Relaxed crystal structures

Sc5Ni4Si6 (Immm), relaxed in PBEsol:
{"group": "Immm", "cell": {"a": 3.872, "b": 8.97, "c": 12.911}, "sites": [["Sc", "2a", 0, 0, 0], ["Sc", "4h", 0, 0.173, 0.5], ["Sc", "4i", 0, 0, 0.2734], ["Ni", "8l", 0, 0.268, 0.172], ["Si", "4j", 0.5, 0, 0.4086], ["Si", "8l", 0, 0.366, 0.3456]]}
